Relaxed point defects in Ba4Sn3O10 (Cmce)

Each is one defect in a periodic cell, named by the atoms that it adds and removes. Nearby atoms may have rearranged, and its site needn't be the most stable one. Unless it was free, the lattice is the bulk crystal's, which may come from another functional.

O in place of one Sn atom (Ba24O61Sn17, charge -3, atomic moments summing to 0.9 μB), loosely relaxed in r2SCAN:
102
Lattice="-8.9747 -6.7122 0 8.9747 -6.7122 0 0 0 13.8413" pbc="T T T"
O -1.652 -8.285 0.503
O 1.633 -8.245 0.532
O 4.366 -8.208 0.506
O -1.391 -1.481 0.513
O 1.338 -1.493 0.486
O -4.382 -8.231 0.57
Ba 0.004 -10.355 1.525
Ba -2.981 -3.564 1.549
Ba 2.947 -3.547 1.519
Ba -6.048 -6.297 1.949
Ba 0 -6.303 1.94
O -2.95 -6.335 1.989
O 2.97 -6.313 1.989
Ba 6.045 -6.288 1.965
O -0.001 -13.058 2.094
Sn 3.009 -8.535 2.145
O -0.022 -3.768 2.141
Sn -0.006 -1.763 2.061
Sn -2.99 -8.549 2.164
O 3.076 -10.494 2.27
O -3.067 -10.504 2.359
O -1.425 -8.28 3.405
O 4.522 -8.202 3.424
O 1.544 -1.664 3.392
O 1.543 -8.275 3.502
O -1.437 -1.648 3.509
O -4.405 -8.21 3.552
O -3.07 -3.813 4.626
O 3.069 -3.81 4.666
O 0.023 -10.504 4.803
Sn 5.974 -8.553 4.758
Sn -5.977 -8.55 4.759
Sn 0.01 -8.534 4.773
O -6.032 -6.33 4.913
O 0.01 -6.286 4.884
Ba 3.018 -6.306 4.947
O 6.045 -6.32 4.913
Ba -0.013 -13.049 4.98
Ba -3.032 -6.303 4.98
Ba -0.02 -3.532 5.293
Ba -3.033 -10.285 5.415
Ba 2.985 -10.281 5.483
O 4.596 -8.204 6.344
O 1.608 -1.565 6.342
O -4.659 -8.242 6.421
O -1.375 -8.186 6.361
O 1.349 -8.186 6.411
O -1.679 -1.593 6.395
Sn -6.049 -6.774 6.942
Sn 6.001 -6.772 6.94
Sn -0.015 -6.698 6.912
O 1.597 -11.979 7.434
O -4.637 -5.316 7.405
O 4.632 -5.261 7.375
O -1.379 -5.203 7.399
O 1.346 -5.206 7.435
O -1.605 -12.035 7.474
Ba -0.074 -9.963 8.372
Ba -3.014 -3.162 8.533
Ba 2.934 -3.169 8.485
O 3.161 -9.664 8.832
O -2.948 -9.66 8.898
Ba 2.949 -7.161 8.903
Ba -3.016 -7.148 8.883
O -0.034 -7.126 8.914
O -6.002 -7.195 8.952
O 5.866 -7.186 8.952
Sn -0.035 -4.844 9.039
Sn -5.98 -4.903 9.064
Sn 5.927 -4.919 9.075
O -0.013 -2.881 9.119
Ba -0.034 -0.215 9.32
O 4.234 -5.008 10.177
O -4.402 -5.163 10.303
O -1.518 -5.203 10.349
O 1.379 -5.185 10.425
O -1.761 -11.846 10.535
O 1.634 -11.788 10.457
O 0.491 -9.477 10.978
O -2.89 -2.952 11.604
Sn -2.996 -4.911 11.697
Sn 2.934 -4.886 11.687
O 2.797 -2.928 11.661
O -2.973 -7.179 11.793
O 2.968 -7.115 11.777
Ba -0.029 -6.978 11.842
Ba -6.097 -7.123 11.898
O -0.028 -0.671 11.86
Ba 6.061 -7.155 11.951
O -0.06 -9.728 12.189
Ba -2.778 -10.123 12.316
Ba 2.735 -10.112 12.375
Ba -0.011 -3.16 12.385
O -4.339 -5.26 13.298
O -1.636 -5.291 13.327
O 4.316 -5.218 13.264
O 1.6 -5.286 13.35
Sn -0.01 -13.276 13.696
O -1.547 -11.983 13.702
O 1.555 -12.025 13.682
Sn -3.016 -6.795 13.806
Sn 2.998 -6.761 13.802

O in place of one Sn atom (Ba24O61Sn17, charge -5, atomic moments summing to 0.9 μB), loosely relaxed in r2SCAN:
102
Lattice="-8.9747 -6.7122 0 8.9747 -6.7122 0 0 0 13.8413" pbc="T T T"
O -4.32 -8.21 0.523
O 4.32 -8.209 0.524
O -1.482 -1.835 0.548
O 1.482 -1.836 0.549
O -1.595 -8.155 0.562
O 1.596 -8.155 0.561
Ba -3.022 -3.572 1.568
Ba 3.023 -3.573 1.568
O 0 -12.998 1.714
Ba 0.001 -10.222 1.817
Ba -6.063 -6.348 1.894
Ba 6.063 -6.348 1.895
Sn 0 -1.751 1.918
O -2.995 -6.306 2.032
O 2.994 -6.308 2.032
Ba 0 -6.229 1.966
Sn -2.975 -8.522 2.141
Sn 2.975 -8.524 2.142
O -2.894 -10.487 2.283
O 2.894 -10.489 2.278
O -0.002 -3.753 2.429
O -1.426 -1.441 3.445
O 1.426 -1.442 3.446
O -4.469 -8.289 3.462
O 4.469 -8.29 3.463
O -1.484 -8.224 3.479
O 1.484 -8.227 3.479
O -2.928 -3.781 4.596
O 2.93 -3.782 4.593
O -0.002 -10.478 4.727
Sn -6.024 -8.518 4.709
Sn 6.025 -8.516 4.71
Sn 0 -8.5 4.807
O -5.978 -6.29 4.904
Ba -3.03 -6.283 4.939
O 0.001 -6.27 4.905
Ba 3.03 -6.283 4.939
O 5.978 -6.289 4.903
Ba 0.001 -13.034 5.018
Ba 0 -3.524 5.159
Ba -2.977 -10.248 5.52
Ba 2.979 -10.246 5.527
O -4.645 -8.249 6.335
O 4.647 -8.248 6.336
O -1.626 -1.532 6.348
O 1.628 -1.534 6.348
O -1.38 -8.159 6.379
O 1.38 -8.159 6.379
Sn -5.999 -6.775 6.917
Sn 6 -6.774 6.916
Sn 0.001 -6.699 6.932
O -1.639 -11.989 7.41
O 1.64 -11.991 7.41
O -4.587 -5.308 7.374
O 4.589 -5.307 7.375
O -1.364 -5.215 7.433
O 1.366 -5.216 7.433
Ba -2.952 -3.17 8.516
Ba 2.954 -3.171 8.516
Ba 0 -10.027 8.813
O -3.14 -9.666 8.812
O 3.141 -9.667 8.805
O -5.928 -7.193 8.921
Ba -2.947 -7.156 8.904
O 0 -7.162 8.913
Ba 2.949 -7.156 8.905
O 5.929 -7.193 8.921
Sn -5.924 -4.916 9.041
Sn 5.925 -4.915 9.042
Sn 0.001 -4.844 9.052
O 0.001 -2.882 9.085
Ba 0.001 -0.252 9.278
O -4.327 -5.155 10.241
O 4.329 -5.155 10.243
O -1.63 -11.777 10.374
O 1.632 -11.776 10.374
O -1.468 -5.231 10.353
O 1.47 -5.232 10.353
O 0.002 -9.327 11.235
O -2.783 -2.933 11.408
O 2.782 -2.934 11.409
Sn -2.958 -4.862 11.685
Sn 2.959 -4.863 11.687
Ba -5.933 -7.195 11.84
Ba 5.933 -7.195 11.84
O -2.949 -7.109 11.808
O 2.95 -7.11 11.808
O 0 -0.569 11.836
Ba 0.001 -6.96 11.902
Ba -2.415 -10.116 12.356
Ba 2.417 -10.117 12.359
Ba 0 -3.039 12.454
O 0.001 -10.618 13.129
O -4.268 -5.162 13.283
O 4.268 -5.162 13.285
Sn 0 -12.72 13.384
O -1.603 -5.223 13.361
O 1.602 -5.223 13.361
O -7.024 -5.684 13.513
O 7.024 -5.683 13.514
Sn -2.985 -6.719 13.823
Sn 2.985 -6.718 13.822

O in place of one Sn atom (Ba24O61Sn17, charge +1, atomic moments summing to 2.6 μB), loosely relaxed in r2SCAN:
102
Lattice="-8.9747 -6.7122 0 8.9747 -6.7122 0 0 0 13.8413" pbc="T T T"
O 1.356 -1.431 0.44
O -1.615 -8.303 0.466
O -4.344 -8.224 0.535
O 1.653 -8.23 0.498
O 4.382 -8.2 0.492
O -1.346 -1.415 0.451
Ba 0.088 -10.267 1.633
Ba -2.934 -3.557 1.592
Ba 2.954 -3.539 1.568
O -0.055 -12.941 1.939
Ba -5.965 -6.26 1.891
O -2.897 -6.349 2.012
Ba 0.028 -6.285 1.95
O 3.008 -6.302 2
Ba 6.001 -6.296 1.976
Sn -0.01 -1.736 2.028
Sn 3.031 -8.496 2.144
O 0.01 -3.727 2.125
Sn -2.987 -8.549 2.154
O -3.126 -10.504 2.326
O 3.058 -10.464 2.251
O -1.426 -8.35 3.401
O 1.509 -1.434 3.365
O -4.425 -8.217 3.545
O 1.546 -8.249 3.477
O 4.527 -8.224 3.451
O -1.443 -1.549 3.461
O -2.98 -3.779 4.641
O 2.891 -3.734 4.613
O 0.097 -10.502 4.727
Sn -6.014 -8.475 4.759
Sn 0.025 -8.529 4.769
Sn 6.01 -8.519 4.767
O -0.007 -6.308 4.878
Ba 2.992 -6.271 4.948
O 6.027 -6.285 4.903
Ba -0.008 -13.019 4.969
O -5.973 -6.289 4.951
Ba -2.995 -6.293 4.975
Ba -3.045 -10.256 5.256
Ba 3.01 -10.259 5.288
Ba -0.015 -3.542 5.293
O -1.372 -8.23 6.376
O 1.367 -8.188 6.41
O 4.621 -8.182 6.388
O -1.645 -1.509 6.421
O 1.585 -1.479 6.385
O -4.676 -8.245 6.494
Sn -0.017 -6.714 6.906
Sn 5.987 -6.706 6.92
Sn -6.022 -6.734 6.964
O -1.393 -5.244 7.39
O 4.642 -5.158 7.384
O -1.623 -11.967 7.519
O 1.645 -11.909 7.506
O -4.589 -5.282 7.498
O 1.339 -5.228 7.462
Ba -0.018 -9.916 8.295
Ba -2.964 -3.15 8.46
Ba 2.817 -3.176 8.487
Ba -2.99 -7.197 8.905
Ba 2.942 -7.166 8.893
O -0.058 -7.15 8.933
O -6.101 -7.062 9.031
O 5.928 -7.114 8.974
Sn -5.924 -4.874 9.06
Sn -0.074 -4.922 9.056
Sn 5.893 -4.948 9.076
O -0.038 -2.952 9.111
Ba -0.081 -0.412 9.07
O 3.06 -9.65 9.174
O -2.674 -9.721 9.409
O -1.681 -5.2 10.234
O 4.215 -5.046 10.159
O 1.2 -11.73 10.324
O 1.299 -5.206 10.493
O -1.758 -11.707 10.609
O -4.67 -5.2 10.571
O 0.471 -9.751 11.205
O 0.574 -11.082 11.4
O -3.011 -2.978 11.645
O 2.875 -2.944 11.612
Sn -3.007 -4.944 11.706
Sn 2.92 -4.909 11.677
O -0.114 -0.59 11.737
O -3.001 -7.179 11.804
O 2.974 -7.127 11.794
Ba 0.012 -7.133 11.866
Ba -5.984 -7.187 11.954
Ba 6.011 -7.214 11.976
Ba -2.967 -9.972 12.377
Ba -0.009 -3.172 12.356
Ba 3.097 -9.958 12.469
O 4.342 -5.215 13.243
O -1.56 -5.315 13.256
O 1.61 -5.266 13.348
O -4.266 -5.243 13.398
O 1.609 -11.999 13.527
Sn 0.07 -13.295 13.601
O -1.434 -11.906 13.712
Sn -2.941 -6.769 13.833
Sn 3.005 -6.72 13.819

Ba in place of one O atom (Ba25O59Sn18, charge +2), loosely relaxed in r2SCAN:
102
Lattice="-8.9747 -6.7122 0 8.9747 -6.7122 0 0 0 13.8413" pbc="T T T"
Sn 2.949 -6.694 0.101
O -4.245 -8.25 0.374
O -1.579 -8.114 0.453
O 1.329 -1.513 0.528
O 1.54 -8.128 0.593
O -1.386 -1.516 0.581
O 4.27 -8.147 0.671
Ba -0.191 -10.129 0.893
Ba -5.774 -6.483 1.423
Ba 2.979 -3.568 1.602
Ba -3.086 -3.46 1.603
O 3.023 -10.471 1.838
O -0.098 -12.91 1.921
O -2.977 -6.286 1.94
Ba -0.05 -6.115 1.909
Ba 5.977 -6.265 2.003
Sn -2.951 -8.488 2.097
O -2.941 -10.453 2.176
O 2.835 -6.285 2.159
Sn -0.002 -1.702 2.221
Sn 2.786 -8.502 2.324
O 0.109 -3.654 2.439
O -4.533 -8.189 3.315
O -1.448 -8.27 3.421
Ba 1.492 -11.587 3.455
O -7.494 -7.789 3.466
O 4.388 -8.29 3.553
O -1.487 -1.461 3.57
O 2.851 -3.657 4.47
Sn 0.203 -8.498 4.592
Sn -5.995 -8.419 4.69
O -3.021 -3.742 4.735
Sn 5.94 -8.489 4.826
O 0.149 -6.28 4.769
Ba -2.987 -6.268 4.92
O 5.956 -6.291 4.984
O -5.892 -6.2 4.987
Ba 3.039 -6.115 5.024
O -0.039 -10.469 5.08
Ba -2.886 -10.169 5.326
Ba 0.008 -3.571 5.313
Ba -0.213 -13.196 5.493
Ba 3.184 -10.125 6.018
O -4.602 -8.232 6.318
O -1.278 -8.149 6.272
O 1.452 -8.129 6.325
O 1.659 -1.511 6.391
O 4.586 -8.129 6.489
O -1.728 -1.536 6.54
Sn 0.044 -6.694 6.826
Sn -5.936 -6.782 6.971
Sn 5.903 -6.692 7.021
O -1.304 -5.194 7.347
O 1.416 -5.221 7.395
O 1.618 -12.05 7.47
O -1.667 -11.937 7.464
O -4.572 -5.306 7.512
O 4.577 -5.186 7.505
Ba -0.005 -9.899 8.188
Ba 2.981 -3.171 8.534
Ba -2.888 -3.154 8.581
O 2.972 -9.682 8.714
Ba -2.917 -7.111 8.865
O 0.018 -7.126 8.873
Ba 2.969 -7.136 8.942
O -5.977 -7.157 9.002
O 5.963 -7.081 9.037
Sn 0.04 -4.919 9.008
Ba -0.021 -0.436 9.025
Sn -5.982 -4.907 9.078
Sn 5.961 -4.852 9.107
O -3.045 -9.602 9.162
O 0.063 -2.948 9.152
O -1.442 -11.746 10.332
O -1.516 -5.112 10.284
O 1.505 -11.759 10.382
O 1.502 -5.205 10.382
O -4.517 -5.071 10.405
O 4.52 -5.125 10.49
O -2.978 -2.891 11.598
O 2.939 -2.949 11.615
Sn 0.009 -11.614 11.677
Ba -5.959 -7.147 11.731
O -2.95 -7.085 11.73
Sn -2.97 -4.854 11.655
O -0.008 -0.442 11.748
Ba 0.026 -7.13 11.825
Sn 2.959 -4.92 11.758
O 2.977 -7.128 11.898
Ba 5.914 -7.111 11.899
O 0.031 -9.676 12.048
Ba -3.095 -9.868 12.178
Ba 0.019 -3.174 12.225
Ba 3.008 -9.898 12.577
O -1.407 -12.012 13.235
O 1.377 -12.05 13.285
O -4.322 -5.238 13.288
O -1.59 -5.173 13.265
O 1.579 -5.218 13.37
O 4.298 -5.198 13.424
Sn -2.905 -6.69 13.745
Sn -0.046 -0.068 13.779

Ba in place of one O atom (Ba25O59Sn18, charge +4), loosely relaxed in r2SCAN:
102
Lattice="-8.9747 -6.7122 0 8.9747 -6.7122 0 0 0 13.8413" pbc="T T T"
O 4.23 -8.282 0.342
O -4.378 -8.16 0.503
O -1.649 -8.232 0.512
O 1.549 -8.135 0.454
O -1.298 -1.597 0.638
O 1.342 -1.384 0.822
Ba 0.168 -10.067 0.896
Ba 5.713 -6.483 1.444
Ba -3.069 -3.628 1.513
Ba 3.011 -3.595 1.567
O -3.172 -10.53 1.838
O 2.98 -6.339 1.916
Ba -5.867 -6.28 1.974
Ba -0.01 -6.304 1.969
O 2.95 -10.482 2.125
Sn -3.018 -8.555 2.126
Sn 2.975 -8.518 2.092
O -2.909 -6.374 2.072
Sn -0.01 -1.949 2.305
O 0.032 -3.858 2.526
O 4.598 -8.225 3.273
O 7.575 -7.635 3.343
O -1.478 -8.819 3.423
O -4.49 -8.273 3.445
O 1.517 -8.271 3.44
Ba -1.533 -11.487 3.452
O 1.399 -1.276 3.575
O -2.707 -3.644 4.365
Sn 6.078 -8.406 4.633
O 2.888 -3.717 4.624
Sn 0.037 -8.558 4.76
Sn -5.973 -8.472 4.784
O -0.094 -6.393 4.805
Ba -2.951 -6.18 4.946
Ba 3.029 -6.248 4.916
O 0.184 -10.533 5.002
O -5.923 -6.289 4.974
O 5.95 -6.189 4.951
Ba 3.029 -10.225 5.375
Ba 0.058 -3.607 5.44
Ba 0.223 -13.13 5.513
Ba -3.125 -10.098 6.032
O 4.681 -8.253 6.273
O -1.605 -1.499 6.326
O -1.32 -8.237 6.38
O 1.413 -8.161 6.371
O -4.541 -8.133 6.421
O 1.76 -1.535 6.53
Sn 5.974 -6.79 6.944
Sn 0.003 -6.731 6.864
Sn -5.853 -6.713 7.005
O -1.391 -5.265 7.377
O 1.332 -5.213 7.359
O -1.58 -12.059 7.502
O 1.679 -11.988 7.501
O 4.612 -5.321 7.476
O -4.571 -5.168 7.483
Ba 0.07 -9.91 8.286
Ba -2.957 -3.192 8.506
Ba 2.942 -3.177 8.573
O -2.951 -9.706 8.765
Ba 2.943 -7.133 8.839
Ba -2.952 -7.153 8.935
O 0.006 -7.132 8.905
O 5.998 -7.175 8.979
O -5.9 -7.108 9.022
Sn -0.026 -4.936 8.992
Ba 0.04 -0.47 8.99
Sn -5.966 -4.884 9.102
Sn 6.005 -4.938 9.075
O -0.07 -2.966 9.103
O 2.934 -9.634 9.186
O 1.499 -5.092 10.293
O 1.485 -11.851 10.423
O -1.48 -5.193 10.371
O -4.503 -5.102 10.448
O 4.494 -5.096 10.36
O -1.567 -11.776 10.509
Sn 2.969 -4.889 11.642
O -2.915 -2.956 11.624
O 2.983 -2.92 11.617
Sn 0 -11.669 11.717
Ba 5.885 -7.181 11.693
O 2.926 -7.126 11.701
Sn -2.963 -4.925 11.713
O -0.034 -0.552 11.696
Ba -0.023 -7.176 11.776
O -2.986 -7.146 11.808
Ba -5.875 -7.135 11.85
Ba -0.039 -3.308 12.047
O 0.002 -9.745 12.073
Ba 3.069 -9.89 12.157
Ba -3.055 -9.944 12.46
O 1.583 -5.2 13.244
O -1.588 -5.266 13.324
O 4.313 -5.291 13.254
O 1.334 -12.169 13.362
O -4.309 -5.218 13.365
O -1.349 -12.182 13.455
Sn 2.876 -6.732 13.716
Sn 0.001 -0.277 13.662
Sn -2.962 -6.73 13.84

Ba in place of one O atom (Ba25O59Sn18, charge -4), relaxed in r2SCAN:
102
Lattice="-8.9747 -6.7122 0 8.9747 -6.7122 0 0 0 13.8413" pbc="T T T"
O 1.449 -8.132 0.046
Sn 0.034 -0.057 0.131
O 1.605 -1.317 0.165
O -1.533 -1.323 0.292
O -4.273 -8.189 0.412
O 4.223 -8.161 0.515
O -1.542 -7.939 0.547
Ba -0.164 -10.043 0.796
Ba 3.132 -3.539 1.252
Ba -3.083 -3.477 1.361
O -2.739 -10.346 1.648
Ba -5.886 -6.613 1.815
O 3.444 -10.695 1.875
O 2.696 -6.172 1.935
O 0.117 -12.646 1.999
O -3.103 -6.296 2.006
Ba 6.042 -6.163 1.989
Sn 2.944 -8.683 2.158
Sn -2.987 -8.476 2.17
Ba -0.047 -6.273 2.165
Sn -0.087 -2.633 2.273
O -0.972 -4.213 3.234
O 4.589 -8.196 3.341
O -1.451 -1.515 3.443
Ba 1.489 -11.183 3.459
O -4.533 -8.231 3.479
O 1.494 -1.987 3.465
O -1.601 -8.205 3.582
O 3.957 -4.215 3.68
Sn 3.079 -2.637 4.648
Sn 5.977 -8.473 4.75
Sn 0.055 -8.67 4.763
Ba 3.035 -6.273 4.751
O 6.096 -6.291 4.915
Ba -3.052 -6.16 4.925
O -6.105 -5.934 4.92
O 0.29 -6.164 4.985
Ba -0.097 -13.322 5.115
O -0.426 -10.68 5.089
O -3.242 -3.63 5.277
Ba -2.893 -10.186 5.554
Ba -0.143 -3.535 5.666
Ba 3.156 -10.045 6.12
O -1.235 -8.15 6.402
O 4.531 -7.937 6.371
O -1.713 -1.474 6.511
O -4.449 -8.035 6.627
Sn -6.018 -6.771 6.787
O 1.387 -1.319 6.756
O 1.536 -8.13 6.861
Sn 0.126 -6.701 6.928
Sn 5.948 -6.637 6.942
O -1.333 -5.238 7.437
O 4.642 -5.078 7.449
O -1.622 -11.94 7.507
O 1.636 -11.885 7.5
O -4.613 -5.293 7.476
O 1.388 -5.11 7.521
Ba -0.013 -9.863 8.436
Ba -2.957 -3.133 8.54
Ba 2.962 -3.043 8.462
Ba -2.995 -7.094 8.81
O 3.243 -9.678 8.898
Ba 3.015 -7.083 8.895
Ba 0.023 -0.388 8.905
O -6.059 -7.083 9.025
O 5.892 -7.085 8.955
O -0.014 -7.046 9.02
Sn -5.966 -4.961 9.06
Sn -0.007 -4.873 9.079
Sn 5.993 -4.854 9.085
O -2.853 -9.601 9.15
O -0.1 -2.898 9.154
O -1.502 -11.89 10.377
O 1.495 -11.483 10.379
O -4.484 -5.172 10.385
O -1.539 -5.047 10.353
O 1.498 -5.03 10.38
O 4.532 -5.044 10.412
O -3.127 -2.888 11.611
O 3.093 -2.9 11.616
Sn -0.018 -11.671 11.699
O 3.006 -7.047 11.739
Sn -3.002 -4.855 11.677
Sn 2.998 -4.876 11.685
O 0.078 -0.37 11.737
O -2.907 -7.086 11.806
O -0.256 -9.678 11.861
Ba -6.007 -7.1 11.858
Ba -0.027 -7.084 11.862
Ba 5.987 -7.095 11.95
Ba -3.027 -9.846 12.219
Ba 3.003 -9.859 12.306
Ba 0.029 -3.043 12.3
O 1.602 -5.113 13.241
O -1.371 -12.005 13.283
O 1.356 -11.88 13.26
O -4.363 -5.226 13.255
O 4.323 -5.245 13.328
O -1.651 -5.082 13.313
Sn 2.862 -6.708 13.834
Sn -2.961 -6.64 13.819

Ba in place of one O atom (Ba25O59Sn18, charge +3, atomic moments summing to 0.6 μB), loosely relaxed in r2SCAN:
102
Lattice="-8.9747 -6.7122 0 8.9747 -6.7122 0 0 0 13.8413" pbc="T T T"
Sn -2.966 -6.721 0
Sn -0.004 -0.101 0.016
O 4.228 -8.286 0.351
O -4.374 -8.159 0.507
O -1.65 -8.222 0.503
O 1.55 -8.124 0.474
O -1.333 -1.636 0.574
O 1.365 -1.532 0.663
Ba 0.146 -10.065 0.856
Ba 5.735 -6.494 1.447
Ba -3.07 -3.624 1.539
Ba 3.013 -3.593 1.567
O -3.167 -10.534 1.855
O 2.989 -6.337 1.927
Ba -5.915 -6.289 1.955
Ba -0.01 -6.294 1.98
Sn -3.011 -8.557 2.125
Sn 2.972 -8.521 2.102
O -2.899 -6.376 2.074
O 2.971 -10.485 2.162
Sn 0 -1.929 2.224
O 0.027 -3.842 2.52
O 4.599 -8.224 3.276
Ba -1.467 -11.512 3.41
O -1.463 -8.818 3.421
O -4.478 -8.265 3.448
O 7.565 -7.741 3.365
O 1.535 -8.261 3.473
O 1.428 -1.318 3.527
O -2.762 -3.683 4.412
Sn 6.076 -8.437 4.637
O 2.916 -3.733 4.643
Sn 0.04 -8.557 4.774
Sn -5.971 -8.485 4.771
O -0.096 -6.388 4.821
Ba 3.044 -6.259 4.921
Ba -2.963 -6.203 4.948
O 5.98 -6.2 4.941
O 0.186 -10.533 5.031
O -5.935 -6.301 4.971
Ba 3.026 -10.24 5.369
Ba 0.05 -3.612 5.396
Ba 0.219 -13.165 5.499
Ba -3.121 -10.116 6.002
O 4.675 -8.253 6.268
O -1.608 -1.524 6.342
O -1.325 -8.233 6.388
O 1.41 -8.154 6.39
O -4.544 -8.143 6.414
O 1.756 -1.554 6.515
Sn 5.98 -6.799 6.933
Sn -0.002 -6.724 6.886
Sn -5.862 -6.73 7.001
O -1.391 -5.255 7.392
O 1.326 -5.203 7.373
O -1.584 -12.065 7.482
O 1.675 -12.004 7.489
O 4.606 -5.336 7.464
O -4.573 -5.188 7.485
Ba 0.065 -9.926 8.303
Ba -2.96 -3.193 8.511
Ba 2.942 -3.18 8.574
O -2.977 -9.714 8.742
Ba 2.942 -7.137 8.847
Ba -2.959 -7.156 8.943
O -0.001 -7.132 8.919
O 5.994 -7.181 8.973
O -5.907 -7.126 9.018
Sn -0.027 -4.914 9.014
Ba 0.032 -0.456 9.025
Sn -5.968 -4.898 9.098
Sn 5.995 -4.947 9.061
O -0.059 -2.947 9.129
O 2.939 -9.645 9.16
O 1.508 -5.11 10.292
O 1.467 -11.857 10.383
O -1.525 -11.78 10.426
O -1.497 -5.191 10.363
O 4.502 -5.11 10.367
O -4.517 -5.111 10.459
Sn 2.968 -4.889 11.646
O -2.933 -2.946 11.598
O 3.005 -2.923 11.589
Sn -0.005 -11.677 11.71
Ba 5.937 -7.167 11.722
O 2.924 -7.125 11.713
Sn -2.964 -4.912 11.714
Ba -0.025 -7.155 11.779
O -2.986 -7.136 11.811
O -0.023 -0.465 11.831
Ba -5.926 -7.137 11.891
O 0.013 -9.726 12.01
Ba 3.055 -9.893 12.152
Ba -0.03 -3.205 12.188
Ba -3.055 -9.936 12.437
O -1.409 -12.056 13.342
O 1.386 -12.055 13.316
O 4.315 -5.291 13.258
O -1.592 -5.25 13.329
O 1.589 -5.197 13.254
O -4.31 -5.211 13.369
Sn 2.883 -6.732 13.727

Ba in place of one O atom (Ba25O59Sn18, charge +1, atomic moments summing to 0.8 μB), loosely relaxed in r2SCAN:
102
Lattice="-8.9747 -6.7122 0 8.9747 -6.7122 0 0 0 13.8413" pbc="T T T"
Sn 2.939 -6.678 0.104
O -4.232 -8.248 0.355
O -1.562 -8.103 0.519
O 1.53 -8.104 0.535
O 1.321 -1.516 0.509
O 4.275 -8.147 0.603
O -1.386 -1.504 0.6
Ba -0.162 -10.115 0.872
Ba -5.785 -6.485 1.424
Ba 2.99 -3.559 1.587
Ba -3.053 -3.484 1.584
O 3.096 -10.558 1.724
O -0.069 -12.89 1.913
O -2.992 -6.276 1.94
Ba 5.986 -6.262 1.979
Ba -0.017 -6.156 1.987
O -2.96 -10.453 2.145
Sn -2.987 -8.488 2.118
O 2.879 -6.194 2.119
Sn 0.016 -1.706 2.22
Sn 2.877 -8.573 2.305
O 0.111 -3.665 2.412
O 4.646 -8.26 3.348
O -4.626 -8.189 3.258
Ba 1.497 -11.542 3.45
O -7.489 -7.782 3.461
O -1.683 -8.264 3.602
O -1.383 -1.456 3.639
O 2.853 -3.67 4.502
Sn 0.108 -8.571 4.614
Sn -6.012 -8.424 4.691
Sn 5.977 -8.487 4.807
O 0.102 -6.198 4.807
O -3.002 -3.74 4.756
Ba 3.006 -6.16 4.939
Ba -3.002 -6.26 4.951
O 5.972 -6.276 4.987
O -5.923 -6.18 4.997
O -0.094 -10.558 5.195
Ba -0.004 -3.561 5.328
Ba -2.927 -10.196 5.356
Ba -0.206 -13.199 5.492
Ba 3.15 -10.112 6.046
O -4.607 -8.223 6.304
O -1.284 -8.152 6.331
O 1.46 -8.105 6.384
O 4.563 -8.117 6.418
O 1.662 -1.514 6.406
O -1.746 -1.536 6.562
Sn 0.05 -6.681 6.822
Sn -5.938 -6.779 6.974
Sn 5.88 -6.698 7.012
O -1.315 -5.189 7.371
O 1.408 -5.192 7.411
O 1.621 -12.051 7.496
O -1.681 -11.961 7.488
O -4.573 -5.304 7.512
O 4.562 -5.192 7.507
Ba -0.026 -9.9 8.156
Ba 2.977 -3.175 8.537
Ba -2.888 -3.162 8.584
O 2.988 -9.682 8.724
Ba -2.9 -7.113 8.867
O 0.02 -7.109 8.886
Ba 2.944 -7.129 8.925
O -5.963 -7.164 9.003
O 5.931 -7.099 9.031
Sn 0.035 -4.912 9.012
Ba -0.031 -0.434 9.021
O -3.054 -9.608 9.137
Sn -5.977 -4.91 9.085
Sn 5.956 -4.861 9.103
O 0.037 -2.939 9.167
O -1.444 -11.744 10.327
O -1.509 -5.111 10.298
O 1.514 -11.781 10.39
O 1.506 -5.178 10.376
O -4.498 -5.079 10.394
O 4.525 -5.12 10.487
O -2.968 -2.898 11.616
O 2.959 -2.94 11.599
Sn 0.007 -11.616 11.67
Ba -5.947 -7.147 11.735
O -2.918 -7.103 11.738
Sn -2.963 -4.863 11.661
O -0.022 -0.446 11.747
Ba 0.05 -7.125 11.841
Sn 2.963 -4.913 11.752
O 2.975 -7.109 11.882
Ba 5.894 -7.117 11.903
O 0.02 -9.677 12.04
Ba -3.097 -9.872 12.182
Ba 0.018 -3.175 12.224
Ba 3.019 -9.897 12.612
O -1.409 -12.008 13.23
O 1.372 -12.054 13.266
O -4.312 -5.261 13.262
O -1.58 -5.176 13.268
O 1.581 -5.19 13.349
O 4.305 -5.189 13.401
Sn -2.887 -6.696 13.756
Sn -0.05 -0.063 13.777
